Relaxed point defects in CuLi3Ga4S8 (P-4)

Each is one defect in a periodic cell, named by the atoms that it adds and removes. Nearby atoms may have rearranged, and its site needn't be the most stable one. Unless it was free, the lattice is the bulk crystal's, which may come from another functional.

Ga in place of one Cu atom (Cu3Ga17Li12S32, charge +2), loosely relaxed in r2SCAN:
64
Lattice="-10.9512 0 0 0 -10.9512 0 -5.4756 -5.4756 10.4105" pbc="T T T"
Ga -2.782 -8.175 0.063
Ga -8.174 -2.778 0.063
S -9.54 -9.65 1.255
S -4.049 -9.636 1.259
S -6.923 -6.82 1.251
S -1.426 -6.804 1.257
S -9.527 -4.154 1.257
S -4.03 -4.135 1.251
S -6.905 -1.322 1.263
S -1.414 -1.31 1.255
Li -10.968 -8.171 2.61
Li -5.49 -8.219 2.572
Ga -8.214 -5.481 2.592
Ga -2.736 -5.473 2.591
Li -10.928 -2.787 2.608
Li -5.454 -2.735 2.575
Ga -8.195 -11.026 2.653
Ga -2.756 -10.879 2.65
S -9.607 -12.249 3.908
S -4.085 -12.218 3.894
S -12.294 -9.658 3.906
S -6.863 -9.683 3.892
S -4.111 -6.758 3.871
S -9.576 -6.749 3.894
S -12.327 -4.203 3.89
S -6.84 -4.195 3.868
Ga -10.951 -10.955 5.239
Ga -5.474 -10.951 5.2
Li -8.233 -8.218 5.211
Li -2.739 -8.197 5.198
Ga -10.952 -5.477 5.199
Ga -5.476 -5.478 5.163
Li -8.212 -2.765 5.198
Li -13.668 -2.741 5.21
S -12.236 -12.316 6.534
S -6.746 -12.34 6.505
S -9.669 -9.59 6.533
S -4.208 -9.565 6.511
S -12.222 -6.853 6.508
S -6.767 -6.821 6.498
S -9.681 -4.104 6.511
S -4.182 -4.135 6.498
Ga -5.405 -13.668 7.748
Ga -10.95 -13.691 7.809
Li -8.203 -10.969 7.835
Li -13.693 -10.936 7.838
Ga -10.95 -8.211 7.809
Ga -5.545 -8.232 7.753
Li -13.638 -5.46 7.798
Li -8.253 -5.492 7.799
S -12.277 -15.001 9.15
S -6.788 -15.005 9.147
S -15.112 -12.38 9.145
S -9.611 -12.395 9.149
S -6.791 -9.523 9.147
S -15.11 -6.893 9.149
S -9.623 -6.896 9.147
S -12.29 -9.505 9.151
Ga -13.658 -13.651 10.344
Ga -8.25 -8.253 10.34
Cu -10.95 -10.952 10.393
Cu -5.476 -10.953 10.401
Cu -10.954 -5.478 10.397
Ga -5.477 -5.478 10.396
